Relaxed structures: I4/mmm In(001) on Fm-3m ThSe(100)

8 cells of In(001) on 5 of ThSe(100), with [1-10] along [01-3]; the film is strained by +0.2% and +0.2% in the plane and −0.1% along its normal. The learned potential PET-MAD placed the film on the substrate, for up to three pairs of terminations. DFT then relaxed up to 6 Å on each side of the interface, with the rest of the substrate held and the rest of the film rigid, and the same atoms of each slab alone.

The interface (In40Se20Th20), relaxed in r2SCAN+rVV10:
80
Lattice="4.1905 8.3811 0 -8.3811 4.1905 0 0 0 35.84" pbc="T T F"
Se -4.171 4.12 7.132
Se 0.02 4.12 7.132
Se -4.171 8.31 7.132
Se 0.02 8.31 7.132
Se -4.171 12.501 7.132
Th -2.075 2.022 7.739
Th -6.266 6.213 7.739
Th -2.075 6.213 7.739
Th 2.115 6.213 7.739
Th -2.075 10.403 7.739
Th -4.18 4.158 10.227
Th 0.011 4.158 10.227
Th -4.18 8.348 10.227
Th 0.011 8.348 10.227
Th -4.18 12.539 10.227
Se -2.083 2.063 10.592
Se -6.274 6.253 10.592
Se -2.083 6.253 10.592
Se 2.107 6.253 10.592
Se -2.083 10.444 10.592
Se -0.042 0.06 13.272
Se -4.254 4.223 13.298
Se -4.288 8.45 13.266
Se -0.077 8.417 13.286
Se -0.077 4.268 13.449
Th -2.168 2.123 13.518
Th -6.345 6.338 13.518
Th -2.211 6.37 13.516
Th 2.047 6.375 13.514
Th -2.173 10.515 13.555
Th -0.067 0.142 16.336
Th -4.308 8.56 16.325
Se -2.208 2.163 16.446
Th -4.301 4.247 16.377
Se -6.341 6.423 16.448
Se -2.263 6.388 16.44
Se 1.953 6.465 16.438
Th -0.192 8.508 16.359
Se -2.231 10.618 16.516
Th -0.115 4.302 16.742
In -0.285 2.06 19.345
In -6.221 8.394 19.35
In -2.432 4.498 19.357
In -5.739 4.568 19.413
In 0.015 6.662 19.36
In -2.938 8.377 19.376
In -0.009 9.991 19.381
In -4.553 11.363 19.396
In -4.398 6.525 21.476
In 1.889 8.623 21.455
In -2.31 10.672 21.527
In -0.226 4.395 21.737
In -3.429 3.33 21.927
In -7.496 5.402 21.936
In -1.313 7.586 21.913
In -5.446 9.73 21.919
In -1.291 2.335 24.101
In -5.481 4.43 24.101
In -2.338 5.478 24.101
In 0.805 6.525 24.101
In -6.529 7.573 24.101
In -3.386 8.62 24.101
In -0.243 9.668 24.101
In -4.434 11.763 24.101
In -3.385 3.377 26.454
In -0.242 4.425 26.454
In -7.575 5.472 26.454
In -4.433 6.52 26.454
In -1.29 7.567 26.454
In 1.853 8.615 26.454
In -5.48 9.663 26.454
In -2.337 10.71 26.454
In -1.29 2.333 28.808
In -5.48 4.429 28.808
In -2.337 5.476 28.808
In 0.806 6.524 28.808
In -6.528 7.572 28.808
In -3.385 8.619 28.808
In -0.242 9.667 28.808
In -4.432 11.762 28.808

The strained slab of I4/mmm In(001) alone (In40), relaxed in r2SCAN+rVV10:
40
Lattice="4.1905 8.3811 0 -8.3811 4.1905 0 0 0 23.04" pbc="T T F"
In -1.317 2.35 6.762
In -5.514 4.446 6.763
In -2.378 5.495 6.765
In 0.766 6.541 6.761
In -6.561 7.593 6.763
In -3.419 8.641 6.762
In -0.274 9.683 6.763
In -4.465 11.781 6.764
In -3.417 3.398 9.15
In -5.515 9.691 9.149
In -0.278 4.452 9.153
In -7.612 5.497 9.153
In -4.473 6.546 9.153
In -1.332 7.592 9.152
In 1.815 8.636 9.151
In -2.37 10.736 9.153
In -1.327 2.386 11.513
In -5.518 4.482 11.513
In -2.375 5.529 11.513
In 0.768 6.577 11.513
In -6.565 7.624 11.513
In -3.422 8.672 11.513
In -0.28 9.72 11.513
In -4.47 11.815 11.513
In -3.421 3.429 13.866
In -0.278 4.476 13.866
In -7.612 5.524 13.866
In -4.469 6.572 13.866
In -1.326 7.619 13.866
In 1.817 8.667 13.866
In -5.517 9.714 13.866
In -2.374 10.762 13.866
In -1.326 2.385 16.221
In -5.516 4.48 16.221
In -2.373 5.528 16.221
In 0.769 6.576 16.221
In -6.564 7.623 16.221
In -3.421 8.671 16.221
In -0.278 9.719 16.221
In -4.469 11.814 16.221
